Relaxed structures from a DFT study of the coincidence interface of tetragonal MoSi2(110) with O-terminated α-quartz SiO2(0001)

They can include metastable forms and reference structures, such as a clean host or a free molecule. Learned potentials proposed many of the starting structures, and made any amorphous part.

A slab (Mo38O84Si111), relaxed in r2SCAN with the first 21 atoms held:
233
Lattice="13.5521 0 0 6.7438 11.755 0 0 0 30.8272" pbc="T T F"
Si 2.061 1.657 23.661
Si 6.896 3.337 23.661
Si 11.732 5.016 23.661
Si 16.567 6.695 23.661
Si 7.851 8.374 23.661
Si 12.686 10.054 23.661
Si 17.521 11.733 23.661
O 2.021 0.115 24.3
O 6.856 1.794 24.3
O 11.692 3.473 24.3
O 2.975 5.153 24.3
O 7.811 6.832 24.3
O 12.646 8.511 24.3
O 17.481 10.191 24.3
O 10.458 1.1 24.827
O 1.741 2.78 24.827
O 6.577 4.459 24.827
O 11.412 6.138 24.827
O 16.248 7.817 24.827
O 7.531 9.497 24.827
O 12.366 11.176 24.827
Si 3.973 0.587 5.875
Si 8.496 0.592 5.897
Si 13.001 0.588 5.879
Mo 1.735 1.916 5.949
Si 4.029 3.236 5.873
Si 8.552 3.232 5.903
Si 13.056 3.233 5.906
Si 6.218 4.511 5.879
Si 10.741 4.501 5.908
Si 15.249 4.506 5.902
Si 6.276 7.149 5.872
Si 10.793 7.149 5.897
Si 15.302 7.154 5.886
Si 8.464 8.418 5.871
Si 12.989 8.419 5.891
Si 17.496 8.423 5.875
Mo 6.228 9.749 5.944
Mo 10.758 9.742 5.948
Si 8.52 11.069 5.868
Si 13.041 11.078 5.88
Si 17.548 11.075 5.882
Mo 6.266 1.916 5.958
Mo 10.776 1.911 5.976
Mo 3.98 5.83 5.955
Mo 8.512 5.82 5.959
Mo 13.02 5.822 5.967
Mo 15.266 9.752 5.961
Si 5.15 1.269 8.1
Si 9.667 1.276 8.145
Si 14.176 1.266 8.109
Si 2.847 2.557 8.103
Si 7.375 2.558 8.123
Si 11.886 2.561 8.136
Si 7.397 5.181 8.116
Si 11.91 5.178 8.142
Si 16.425 5.188 8.117
Si 5.097 6.476 8.106
Si 9.618 6.464 8.12
Si 14.131 6.47 8.123
Mo 7.372 7.779 8.136
Si 9.64 9.097 8.102
Si 14.16 9.111 8.12
Si 18.673 9.098 8.102
Si 7.345 10.383 8.098
Si 11.867 10.384 8.112
Si 16.377 10.397 8.122
Mo 9.617 11.705 8.127
Mo 5.122 3.87 8.152
Mo 9.642 3.873 8.175
Mo 14.154 3.87 8.167
Mo 11.893 7.782 8.154
Mo 16.397 7.799 8.151
Mo 14.139 11.706 8.156
Mo 18.653 11.705 8.154
Si 3.989 0.593 10.348
Si 8.523 0.631 10.402
Si 13.008 0.606 10.395
Mo 1.733 1.907 10.374
Mo 6.265 1.915 10.397
Mo 10.763 1.929 10.402
Si 4.001 3.232 10.386
Si 6.243 4.517 10.404
Si 15.287 4.513 10.431
Mo 3.983 5.842 10.378
Mo 8.512 5.815 10.413
Mo 13.024 5.818 10.418
Si 6.244 7.127 10.406
Si 10.771 7.127 10.376
Si 15.276 7.15 10.382
Si 8.495 8.429 10.394
Si 17.537 8.446 10.404
Si 13.049 8.46 10.429
Mo 6.233 9.721 10.356
Mo 10.745 9.736 10.367
Mo 15.245 9.753 10.44
Si 8.473 11.037 10.387
Si 12.996 11.056 10.413
Si 17.535 11.066 10.396
Si 8.538 3.227 10.46
Si 13.014 3.204 10.477
Si 10.773 4.496 10.5
Mo 5.101 3.869 12.536
Si 14.125 1.248 12.585
Si 5.047 1.274 12.559
Si 2.887 2.472 12.577
Si 7.399 5.157 12.649
Si 9.652 6.489 12.622
Si 14.178 6.509 12.613
Mo 7.394 7.747 12.597
Mo 11.958 7.812 12.598
Mo 16.374 7.871 12.623
Si 7.304 10.332 12.624
Si 16.36 10.502 12.591
Mo 9.54 11.669 12.566
Mo 14.045 11.731 12.624
Mo 18.663 11.732 12.552
Si 9.758 1.32 12.691
Si 7.316 2.591 12.678
Mo 14.267 3.831 12.704
Si 12.005 5.097 12.721
Si 16.479 5.249 12.664
Si 5.073 6.467 12.658
Si 9.656 9.064 12.653
Si 18.704 9.135 12.671
Si 11.804 10.397 12.657
Mo 9.661 3.905 12.8
Mo 14.167 9.178 13.326
Mo 12.01 2.445 13.668
Si 6.57 0.625 14.837
Si 7.407 6.816 14.846
Si 8.822 11.299 14.835
O 9.651 3.842 14.874
Si 15.48 3.841 14.851
Si 12.144 7.541 14.946
Si 16.578 8.647 14.901
O 3.403 3.242 15.31
O 5.248 1.363 15.438
O 12.4 1.898 15.43
O 15.391 9.664 15.475
O 5.946 6.684 15.581
O 7.424 11.689 15.578
O 13.387 6.841 15.688
O 9.517 10.167 15.728
O 8.438 5.982 15.764
O 17.815 8.735 15.94
O 11.05 7.987 16.028
O 7.478 0.263 16.108
O 15.026 4.751 16.081
Si 9.178 4.573 16.24
Si 4.392 2.428 16.367
Si 13.282 0.952 16.454
Si 5.313 7.701 16.69
Si 15.094 10.782 16.7
Si 14.176 5.939 16.79
Si 10.321 9.239 16.782
O 5.469 3.371 17.092
O 8.098 3.697 17.105
O 10.471 4.994 17.122
O 16.468 11.401 17.195
O 14.328 1.877 17.258
O 6.571 8.504 17.289
O 12.28 0.128 17.396
O 3.401 1.65 17.363
O 15.301 6.911 17.399
O 11.506 10.15 17.364
O 13.082 5.269 17.722
O 4.422 6.854 17.703
O 14.164 10.014 17.735
O 9.235 8.617 17.76
Si 6.801 3.432 18.084
Si 2.041 1.665 18.289
Si 11.578 5.049 18.323
Si 17.663 11.675 18.283
Si 7.764 8.434 18.426
Si 16.538 6.794 18.474
Si 12.707 10.051 18.475
O 6.894 2.016 18.866
O 1.951 0.22 18.971
O 11.617 3.628 19.045
O 10.599 1.231 19.147
O 6.619 4.648 19.114
O 16.468 5.357 19.147
O 7.76 6.98 19.071
O 12.572 8.63 19.175
O 17.758 10.339 19.158
O 2.01 2.908 19.279
O 11.295 6.305 19.279
O 12.582 11.383 19.334
O 16.38 8.081 19.388
O 7.507 9.655 19.41
Si 6.335 1.004 20.049
Si 11.061 2.502 20.078
Si 7.157 5.852 20.081
Si 8.148 10.954 20.14
Si 15.939 4.213 20.176
Si 11.946 7.504 20.177
Si 16.965 9.356 20.204
O 5.04 1.655 20.745
O 9.79 3.119 20.84
O 5.904 6.521 20.843
O 15.673 10.105 20.794
O 14.628 4.779 20.899
O 10.727 8.192 20.946
O 6.93 11.656 20.888
O 7.53 0.6 21.041
O 12.273 2.07 21.029
O 8.366 5.336 20.998
O 13.191 6.983 21.036
O 9.406 10.501 21.021
O 3.598 3.837 21.137
O 18.083 8.822 21.203
Si 13.162 1.03 21.914
Si 4.466 2.687 21.888
Si 9.286 4.297 21.869
Si 14.123 5.968 21.908
Si 5.418 7.664 21.921
Si 10.236 9.411 21.914
Si 15.071 11.19 21.873
O 10.596 5.054 22.441
O 9.628 0.131 22.503
O 14.445 1.795 22.503
O 5.759 3.425 22.487
O 15.428 6.747 22.451
O 6.739 8.403 22.455
O 11.539 10.15 22.48
O 3.493 1.913 22.902
O 14.083 10.422 22.875
O 12.212 0.288 22.963
O 8.341 3.624 22.97
O 13.19 5.296 23.013
O 4.473 6.946 22.99
O 9.278 8.739 22.996

A slab (Mo38O84Si111), relaxed in r2SCAN with the first 21 atoms held:
233
Lattice="13.5521 0 0 6.7438 11.755 0 0 0 30.8272" pbc="T T F"
Si 2.061 1.657 23.661
Si 6.896 3.337 23.661
Si 11.732 5.016 23.661
Si 16.567 6.695 23.661
Si 7.851 8.374 23.661
Si 12.686 10.054 23.661
Si 17.521 11.733 23.661
O 2.021 0.115 24.3
O 6.856 1.794 24.3
O 11.692 3.473 24.3
O 2.975 5.153 24.3
O 7.811 6.832 24.3
O 12.646 8.511 24.3
O 17.481 10.191 24.3
O 10.458 1.1 24.827
O 1.741 2.78 24.827
O 6.577 4.459 24.827
O 11.412 6.138 24.827
O 16.248 7.817 24.827
O 7.531 9.497 24.827
O 12.366 11.176 24.827
Si 3.302 0.231 5.926
Si 3.359 2.876 5.944
Si 5.55 4.151 5.945
Si 5.605 6.788 5.935
Si 10.125 6.788 5.934
Si 14.64 6.795 5.929
Si 7.8 8.058 5.929
Si 12.325 8.059 5.926
Si 16.837 8.062 5.93
Si 7.856 10.715 5.922
Si 12.382 10.721 5.927
Si 7.831 0.235 5.951
Si 12.338 0.231 5.961
Mo 1.064 1.559 6.015
Mo 5.597 1.563 6.009
Mo 10.111 1.556 6.027
Si 7.882 2.87 5.966
Si 12.39 2.872 5.962
Si 10.073 4.145 5.964
Si 14.581 4.145 5.958
Mo 3.316 5.466 6.009
Mo 7.84 5.458 6.007
Mo 12.353 5.461 6.012
Mo 5.566 9.389 5.995
Mo 10.091 9.384 5.992
Mo 14.613 9.394 6.003
Si 16.886 10.717 5.956
Si 8.972 8.742 8.148
Si 4.481 0.913 8.157
Si 9.006 0.911 8.208
Si 13.508 0.907 8.183
Si 2.181 2.198 8.174
Si 6.707 2.201 8.18
Si 11.222 2.198 8.198
Mo 4.454 3.51 8.209
Mo 8.976 3.511 8.223
Mo 13.487 3.509 8.225
Si 6.727 4.821 8.175
Si 11.245 4.816 8.186
Si 15.758 4.823 8.179
Si 4.435 6.112 8.162
Si 8.951 6.105 8.166
Si 13.471 6.114 8.163
Mo 6.705 7.422 8.185
Mo 11.227 7.424 8.189
Mo 15.741 7.427 8.19
Si 18.008 8.745 8.164
Si 13.495 8.752 8.166
Si 6.677 10.026 8.154
Si 11.205 10.032 8.152
Si 15.717 10.04 8.186
Mo 17.989 11.349 8.209
Mo 8.948 11.351 8.178
Mo 13.47 11.36 8.191
Si 3.333 0.238 10.404
Mo 1.059 1.541 10.448
Mo 5.592 1.569 10.444
Mo 3.339 5.463 10.432
Mo 12.359 5.458 10.43
Si 10.108 6.771 10.395
Si 14.612 6.81 10.443
Si 7.835 8.075 10.441
Si 16.86 8.089 10.435
Mo 5.564 9.38 10.422
Mo 10.076 9.388 10.385
Mo 14.606 9.413 10.399
Si 7.801 10.676 10.439
Si 12.342 0.236 10.472
Si 7.858 0.264 10.462
Mo 10.11 1.556 10.473
Si 3.331 2.87 10.485
Si 7.866 2.865 10.498
Si 10.112 4.131 10.528
Si 5.574 4.155 10.496
Si 14.614 4.15 10.495
Mo 7.847 5.449 10.457
Si 5.579 6.765 10.454
Si 12.381 8.103 10.499
Si 12.343 10.686 10.456
Si 16.858 10.7 10.516
Si 12.355 2.846 10.554
Si 4.402 0.899 12.63
Si 9.047 6.112 12.616
Mo 6.776 7.395 12.624
Mo 11.26 7.442 12.587
Mo 15.685 7.505 12.578
Mo 8.901 11.305 12.593
Si 9.085 0.932 12.727
Si 13.418 0.859 12.683
Si 2.185 2.052 12.697
Si 6.658 2.26 12.711
Mo 4.404 3.494 12.683
Mo 13.581 3.474 12.736
Si 6.78 4.802 12.75
Si 11.362 4.769 12.723
Si 15.744 4.999 12.674
Si 4.42 6.135 12.724
Si 13.49 6.151 12.675
Si 9.006 8.723 12.682
Si 18.039 8.671 12.652
Si 6.676 9.951 12.743
Si 11.133 10.053 12.702
Mo 13.399 11.42 12.66
Mo 9.047 3.523 12.791
Si 15.619 10.068 12.759
Mo 17.973 11.287 12.765
Mo 13.405 8.789 13.126
Mo 11.287 2.223 13.806
Si 15.49 3.798 14.667
Si 6.235 0.429 14.894
O 9.606 3.487 14.883
Si 7.175 6.502 14.852
Si 8.418 11.206 14.924
Si 17.53 10.262 15.005
O 3.515 3.293 15.078
Si 12.418 7.842 15.121
O 4.944 1.149 15.565
O 11.999 1.943 15.565
O 8.372 5.719 15.605
O 18.246 8.978 15.677
O 7.097 11.743 15.685
O 13.094 6.548 15.786
O 5.889 6.573 15.833
O 16.092 10.377 15.755
O 11.061 8.234 15.918
O 9.294 10.322 15.924
O 7.413 0.481 15.99
O 14.947 4.581 15.968
Si 9.117 4.354 16.2
Si 4.216 2.407 16.325
Si 12.898 0.979 16.536
Si 5.286 7.833 16.69
Si 14.038 5.678 16.774
Si 10.233 9.329 16.803
Si 15.052 11.121 16.775
O 5.335 3.247 17.117
O 7.984 3.56 17.061
O 10.374 4.855 17.087
O 2.971 1.839 17.158
O 11.825 0.028 17.294
O 6.55 8.507 17.407
O 14.015 10.065 17.411
O 13.887 1.803 17.498
O 15.063 6.692 17.47
O 11.352 10.262 17.471
O 17.674 7.199 17.566
O 13.017 4.888 17.705
O 9.225 8.516 17.727
O 9.217 0.163 17.811
Si 6.7 3.361 18.07
Si 1.775 1.714 18.283
Si 11.496 4.914 18.292
Si 16.371 6.767 18.438
Si 12.691 10.042 18.387
Si 7.784 8.402 18.474
Si 17.423 11.66 18.475
O 6.828 1.984 18.898
O 1.934 0.269 18.969
O 12.615 8.571 19.007
O 17.496 10.142 18.988
O 11.378 3.537 19.084
O 6.575 4.63 19.051
O 3.045 5.306 19.061
O 7.781 6.948 19.119
O 11.34 6.258 19.174
O 1.866 2.957 19.266
O 7.587 9.649 19.445
O 12.706 11.29 19.369
O 16.12 7.926 19.504
O 10.83 1.023 19.582
Si 6.345 0.947 20.08
Si 15.966 4.229 20.122
Si 7.154 5.785 20.066
Si 11.956 7.497 20.06
Si 8.16 10.995 20.145
Si 16.837 9.217 20.18
Si 11.089 2.472 20.263
O 5.034 1.548 20.791
O 10.742 8.249 20.804
O 15.648 10.06 20.845
O 14.705 4.89 20.854
O 8.367 5.213 20.946
O 5.931 6.452 20.872
O 6.909 11.696 20.862
O 9.795 2.998 21.035
O 13.164 7.011 20.996
O 9.42 10.568 21.042
O 7.556 0.607 21.073
O 3.61 3.754 21.063
O 18.074 8.731 21.07
O 12.393 2.263 21.165
Si 13.181 1.061 21.926
Si 4.475 2.646 21.88
Si 9.288 4.274 21.916
Si 14.114 6.018 21.883
Si 5.416 7.635 21.89
Si 10.238 9.405 21.86
Si 15.074 11.18 21.894
O 9.63 0.122 22.512
O 14.493 1.78 22.492
O 5.778 3.398 22.458
O 10.582 5.08 22.451
O 15.391 6.797 22.49
O 6.701 8.402 22.472
O 11.541 10.107 22.475
O 12.205 0.307 22.944
O 3.51 1.928 22.939
O 9.256 8.7 22.909
O 14.084 10.43 22.903
O 13.171 5.301 22.961
O 4.454 6.945 22.963
O 8.352 3.671 23.056

A slab (Mo39O84Si113), relaxed in r2SCAN with the first 21 atoms held:
236
Lattice="13.5521 0 0 6.7438 11.755 0 0 0 30.8272" pbc="T T F"
Si 2.061 1.657 23.661
Si 6.896 3.337 23.661
Si 11.732 5.016 23.661
Si 16.567 6.695 23.661
Si 7.851 8.374 23.661
Si 12.686 10.054 23.661
Si 17.521 11.733 23.661
O 2.021 0.115 24.3
O 6.856 1.794 24.3
O 11.692 3.473 24.3
O 2.975 5.153 24.3
O 7.811 6.832 24.3
O 12.646 8.511 24.3
O 17.481 10.191 24.3
O 10.458 1.1 24.827
O 1.741 2.78 24.827
O 6.577 4.459 24.827
O 11.412 6.138 24.827
O 16.248 7.817 24.827
O 7.531 9.497 24.827
O 12.366 11.176 24.827
Si 5.224 2.321 5.576
Si 9.74 2.324 5.608
Si 14.255 2.318 5.598
Si 2.892 3.589 5.586
Si 7.421 3.594 5.578
Si 11.934 3.596 5.613
Si 7.473 6.242 5.593
Si 11.978 6.238 5.59
Si 16.508 6.24 5.56
Si 5.147 7.511 5.565
Si 9.666 7.509 5.607
Si 14.172 7.507 5.588
Si 9.716 10.158 5.607
Si 14.234 10.163 5.572
Si 18.754 10.16 5.597
Si 7.396 11.432 5.602
Si 11.911 11.426 5.6
Si 16.43 11.432 5.579
Mo 2.937 0.993 5.67
Mo 7.453 0.998 5.667
Mo 11.973 1.005 5.668
Mo 5.188 4.913 5.653
Mo 9.705 4.916 5.672
Mo 14.207 4.914 5.659
Mo 7.44 8.837 5.664
Mo 11.944 8.832 5.665
Mo 16.464 8.838 5.655
Si 1.827 0.355 7.831
Si 6.339 0.351 7.828
Si 10.861 0.356 7.828
Si 4.048 1.639 7.825
Si 8.57 1.644 7.822
Si 13.081 1.641 7.835
Mo 6.323 2.954 7.847
Si 4.071 4.269 7.804
Si 8.592 4.274 7.838
Si 13.108 4.272 7.833
Si 6.301 5.562 7.81
Si 10.808 5.558 7.837
Si 15.331 5.557 7.802
Mo 4.047 6.875 7.831
Si 6.32 8.192 7.817
Si 10.832 8.19 7.826
Si 15.354 8.19 7.8
Si 8.542 9.48 7.836
Si 13.058 9.481 7.816
Si 17.578 9.478 7.82
Mo 15.332 10.797 7.843
Mo 1.799 2.956 7.856
Mo 10.838 2.962 7.871
Mo 8.568 6.875 7.86
Mo 13.076 6.872 7.861
Mo 6.299 10.796 7.854
Mo 10.815 10.788 7.87
Mo 5.186 4.922 10.043
Mo 2.937 0.998 10.118
Mo 7.453 0.994 10.081
Mo 11.972 0.997 10.109
Si 5.207 2.321 10.09
Si 9.711 2.302 10.135
Si 14.24 2.294 10.124
Si 2.945 3.614 10.11
Si 7.442 3.614 10.1
Si 11.958 3.609 10.138
Mo 9.696 4.919 10.138
Mo 14.238 4.905 10.103
Si 7.431 6.23 10.135
Si 11.938 6.214 10.128
Si 16.488 6.223 10.089
Si 5.157 7.521 10.086
Si 9.676 7.528 10.113
Si 14.208 7.53 10.057
Mo 7.424 8.842 10.103
Mo 11.934 8.841 10.111
Mo 16.456 8.833 10.064
Si 14.227 10.147 10.103
Si 18.713 10.14 10.111
Si 9.682 10.151 10.149
Si 7.431 11.445 10.113
Si 11.928 11.444 10.147
Si 16.455 11.441 10.114
Mo 6.334 2.983 12.228
Mo 4.039 6.862 12.227
Si 6.331 0.502 12.336
Si 4.071 1.711 12.338
Si 13.221 4.059 12.321
Si 6.259 5.546 12.347
Mo 13.041 6.823 12.274
Si 6.254 8.184 12.32
Si 13.112 9.408 12.277
Si 17.552 9.472 12.331
Mo 6.261 10.768 12.297
Mo 15.304 10.761 12.29
Si 10.844 0.341 12.379
Si 1.833 0.364 12.421
Si 8.577 1.604 12.397
Si 13.112 1.552 12.408
Mo 10.906 2.943 12.367
Mo 1.872 2.951 12.357
Si 8.585 4.193 12.376
Si 4.13 4.3 12.35
Si 15.355 5.553 12.351
Mo 8.47 6.909 12.352
Si 10.783 8.207 12.401
Si 8.495 9.486 12.405
Mo 10.827 10.834 12.4
Si 15.378 8.081 12.472
Si 10.578 5.603 12.628
Mo 12.455 5.406 14.135
Mo 13.204 10.915 14.345
Si 14.992 9.223 14.437
Mo 12.417 8.414 14.527
Si 6.05 10.286 14.638
Si 11.209 2.636 14.731
Si 15.511 3.59 14.726
Si 7.877 6.373 14.672
Si 10.616 11.586 14.708
O 5.302 9.005 15.332
O 4.475 1.226 15.352
O 12.405 1.876 15.519
O 14.418 4.584 15.501
O 8.613 5.211 15.512
O 6.545 6.729 15.55
O 10.773 8.359 15.493
O 13.1 6.73 15.601
O 10.101 3.02 15.831
O 3.223 3.489 15.756
O 15.792 9.583 15.833
O 9.73 10.777 15.814
O 6.644 11.247 15.792
O 14.12 11.654 15.825
Si 5.637 7.795 16.414
Si 4.243 2.418 16.49
Si 13.131 0.878 16.595
Si 9.307 4.217 16.598
Si 14.048 5.808 16.589
Si 10.31 9.452 16.616
Si 15.164 10.798 16.763
O 5.588 3.155 16.988
O 14.474 1.62 17.084
O 15.332 6.604 17.083
O 4.354 7.055 17.066
O 16.364 11.745 17.242
O 11.673 9.992 17.29
O 10.427 5.093 17.352
O 8.178 3.493 17.456
O 6.572 8.51 17.483
O 9.206 8.759 17.539
O 3.481 1.718 17.704
O 13.088 5.173 17.69
O 12.163 0.483 17.79
O 14.277 10.149 17.928
Si 16.631 6.763 18.093
Si 6.738 3.31 18.188
Si 1.99 1.688 18.348
Si 10.735 0.063 18.436
Si 11.642 5.009 18.447
Si 7.876 8.428 18.442
Si 12.766 10.003 18.511
O 3.141 5.365 18.905
O 6.752 1.928 19
O 7.925 6.926 19.01
O 1.789 3.073 19.135
O 11.624 3.54 19.073
O 6.544 4.638 19.09
O 16.43 8.019 19.066
O 17.578 10.362 19.081
O 1.862 0.321 19.152
O 12.678 8.55 19.156
O 10.352 1.235 19.443
O 12.418 11.275 19.406
O 11.446 6.23 19.45
O 7.701 9.592 19.506
Si 15.991 4.32 19.992
Si 7.187 5.846 20.015
Si 6.25 0.86 20.14
Si 16.906 9.24 20.06
Si 11.037 2.503 20.195
Si 11.988 7.547 20.237
Si 8.14 10.962 20.25
O 14.747 5.032 20.73
O 5.957 6.56 20.761
O 10.71 8.3 20.846
O 15.629 9.888 20.798
O 5.01 1.525 20.899
O 3.604 3.766 20.945
O 7.52 0.419 21.014
O 9.833 3.2 20.959
O 8.347 5.329 20.985
O 18.067 8.731 21.027
O 6.839 11.537 20.969
O 12.296 2.048 21.066
O 13.171 7.133 21.218
O 9.405 10.618 21.162
Si 13.164 0.994 21.947
Si 4.452 2.71 21.875
Si 9.274 4.375 21.928
Si 14.131 6.014 21.905
Si 5.416 7.659 21.86
Si 10.232 9.442 21.923
Si 15.1 11.043 21.854
O 9.665 0.018 22.445
O 14.477 1.752 22.47
O 5.753 3.455 22.469
O 10.558 5.165 22.495
O 15.403 6.782 22.506
O 6.704 8.41 22.467
O 11.557 10.143 22.479
O 3.475 2.026 22.94
O 13.182 5.201 22.914
O 4.449 6.942 22.919
O 14.114 10.355 22.915
O 12.23 0.318 23.044
O 8.341 3.671 23.014
O 9.279 8.702 22.967

A slab (Mo39O84Si113), relaxed in r2SCAN with the first 21 atoms held:
236
Lattice="13.5521 0 0 6.7438 11.755 0 0 0 30.8272" pbc="T T F"
Si 2.061 1.657 23.661
Si 6.896 3.337 23.661
Si 11.732 5.016 23.661
Si 16.567 6.695 23.661
Si 7.851 8.374 23.661
Si 12.686 10.054 23.661
Si 17.521 11.733 23.661
O 2.021 0.115 24.3
O 6.856 1.794 24.3
O 11.692 3.473 24.3
O 2.975 5.153 24.3
O 7.811 6.832 24.3
O 12.646 8.511 24.3
O 17.481 10.191 24.3
O 10.458 1.1 24.827
O 1.741 2.78 24.827
O 6.577 4.459 24.827
O 11.412 6.138 24.827
O 16.248 7.817 24.827
O 7.531 9.497 24.827
O 12.366 11.176 24.827
Mo 2.708 1.104 5.748
Si 5.002 2.432 5.661
Si 9.516 2.436 5.694
Si 14.026 2.426 5.68
Si 2.67 3.7 5.668
Si 7.198 3.703 5.664
Si 11.708 3.704 5.699
Mo 4.965 5.03 5.745
Mo 13.987 5.02 5.744
Si 11.755 6.345 5.682
Si 16.283 6.349 5.654
Si 7.249 6.353 5.69
Si 4.922 7.622 5.66
Si 9.438 7.62 5.693
Si 13.952 7.617 5.674
Mo 16.24 8.944 5.75
Si 9.49 10.266 5.69
Si 14.009 10.268 5.665
Si 18.528 10.268 5.685
Si 7.166 11.54 5.689
Si 11.686 11.534 5.679
Si 16.203 11.536 5.677
Mo 7.231 1.104 5.753
Mo 11.742 1.112 5.759
Mo 9.479 5.03 5.762
Mo 7.211 8.945 5.754
Mo 11.724 8.942 5.751
Si 1.599 0.464 7.912
Si 6.118 0.458 7.909
Si 10.633 0.465 7.92
Si 12.853 1.75 7.919
Si 3.824 1.75 7.901
Si 8.347 1.753 7.903
Mo 6.104 3.064 7.932
Mo 15.128 3.062 7.935
Si 3.849 4.382 7.89
Si 8.371 4.388 7.923
Si 12.883 4.378 7.92
Si 6.081 5.673 7.904
Si 10.584 5.668 7.932
Si 15.107 5.665 7.891
Mo 12.858 6.973 7.938
Mo 17.374 6.993 7.931
Si 6.094 8.301 7.908
Si 10.602 8.295 7.902
Si 15.128 8.302 7.902
Si 8.315 9.589 7.923
Si 12.835 9.59 7.924
Si 17.348 9.588 7.907
Mo 10.579 10.906 7.943
Mo 15.109 10.899 7.943
Mo 19.621 10.904 7.947
Mo 10.612 3.073 7.962
Mo 8.345 6.987 7.961
Mo 4.971 5.026 10.13
Si 13.981 7.631 10.141
Mo 11.731 8.964 10.123
Mo 2.713 1.105 10.196
Mo 7.238 1.105 10.17
Mo 11.735 1.104 10.2
Si 4.984 2.43 10.168
Si 9.484 2.417 10.219
Si 14.009 2.402 10.196
Si 2.726 3.714 10.183
Si 7.226 3.727 10.188
Si 11.735 3.73 10.245
Mo 9.481 5.039 10.246
Mo 14.012 5.002 10.18
Si 7.215 6.344 10.22
Si 16.274 6.315 10.177
Si 11.71 6.352 10.203
Si 4.931 7.625 10.195
Mo 16.231 8.947 10.214
Mo 7.196 8.953 10.199
Si 9.465 10.239 10.229
Si 13.965 10.249 10.218
Si 18.484 10.251 10.198
Si 16.224 11.543 10.194
Si 7.205 11.554 10.191
Si 11.698 11.551 10.203
Si 9.471 7.654 10.255
Mo 6.119 3.087 12.305
Mo 17.375 6.951 12.344
Si 6.037 0.61 12.36
Si 3.856 1.821 12.418
Mo 15.212 3.052 12.416
Si 3.913 4.397 12.421
Si 15.145 5.614 12.419
Si 6.039 5.658 12.446
Mo 12.882 6.884 12.353
Si 15.129 8.074 12.368
Si 6.042 8.277 12.416
Mo 14.991 10.884 12.416
Mo 19.572 10.883 12.379
Si 1.573 0.497 12.492
Si 10.598 0.471 12.454
Si 8.325 1.724 12.476
Si 12.879 1.66 12.477
Mo 10.67 3.056 12.451
Si 13.005 4.147 12.461
Si 8.379 4.303 12.478
Mo 8.249 7.03 12.48
Si 12.429 9.379 12.451
Si 8.25 9.638 12.454
Si 17.362 9.586 12.525
Mo 10.567 10.99 12.477
Si 10.391 5.781 12.688
Si 10.165 8.445 13.482
Mo 12.235 5.531 14.216
Mo 13.284 10.971 14.32
Mo 13.726 8.517 14.356
Si 15.933 9.462 14.425
Si 5.971 10.317 14.706
Si 11.155 2.718 14.779
Si 15.412 3.683 14.765
Si 7.794 6.355 14.754
Si 10.494 11.74 14.767
O 10.341 8.459 15.141
O 4.398 1.365 15.37
O 5.369 8.956 15.381
O 12.404 1.928 15.46
O 8.647 5.221 15.517
O 14.36 4.668 15.567
O 13.211 6.926 15.584
O 6.541 6.66 15.74
O 7.383 0.011 15.823
O 3.162 3.617 15.754
O 6.603 11.27 15.848
O 16.31 10.172 15.863
O 10.129 3.043 15.974
O 9.752 10.908 15.954
Si 4.17 2.555 16.507
Si 5.637 7.787 16.516
Si 10.237 9.418 16.472
Si 13.039 0.925 16.593
Si 14.023 5.915 16.612
Si 9.28 4.249 16.661
Si 15.187 10.979 16.784
O 5.518 3.273 17.017
O 4.327 7.071 17.126
O 11.713 9.693 17.072
O 14.366 1.641 17.155
O 15.318 6.653 17.162
O 10.345 5.162 17.445
O 8.112 3.537 17.461
O 9.183 8.74 17.471
O 9.293 0.265 17.638
O 6.534 8.536 17.592
O 14.28 9.937 17.626
O 11.944 0.557 17.676
O 3.401 1.841 17.702
O 12.987 5.316 17.66
Si 6.681 3.373 18.208
Si 16.624 6.755 18.162
Si 12.788 9.903 18.31
Si 1.928 1.729 18.372
Si 10.642 0.139 18.545
Si 11.6 5.07 18.49
Si 7.9 8.454 18.462
O 3.137 5.335 18.928
O 6.693 1.978 18.988
O 7.96 6.955 19.038
O 17.527 10.373 19.027
O 11.649 3.58 19.078
O 6.531 4.691 19.127
O 12.707 8.55 19.142
O 12.496 11.272 19.106
O 1.914 0.347 19.159
O 15.248 3.092 19.185
O 16.449 7.991 19.158
O 11.415 6.259 19.53
O 7.774 9.631 19.517
O 10.5 1.221 19.689
Si 6.221 0.808 20.032
Si 15.975 4.306 20.024
Si 7.173 5.906 20.039
Si 16.911 9.269 20.07
Si 11.086 2.605 20.274
Si 11.987 7.601 20.254
Si 8.137 11.022 20.263
O 5.924 6.642 20.728
O 4.975 1.414 20.847
O 14.761 5.065 20.76
O 10.712 8.399 20.815
O 15.623 9.901 20.791
O 7.472 0.357 20.931
O 9.821 3.319 20.918
O 3.603 3.693 20.926
O 6.797 11.648 20.881
O 8.293 5.407 21.062
O 18.087 8.834 21.057
O 12.337 2.248 21.199
O 13.164 7.18 21.242
O 9.35 10.688 21.249
Si 4.463 2.624 21.842
Si 15.08 11.05 21.84
Si 13.154 1.056 21.945
Si 9.25 4.434 21.949
Si 14.121 6.05 21.919
Si 5.403 7.715 21.861
Si 10.212 9.488 21.939
O 5.77 3.37 22.432
O 9.629 0.03 22.463
O 14.496 1.749 22.469
O 10.545 5.201 22.518
O 15.391 6.813 22.526
O 6.706 8.432 22.472
O 11.544 10.173 22.494
O 3.487 1.982 22.934
O 13.174 5.216 22.91
O 4.436 6.968 22.898
O 14.103 10.36 22.905
O 12.212 0.321 22.997
O 8.344 3.673 23.019
O 9.282 8.692 22.963
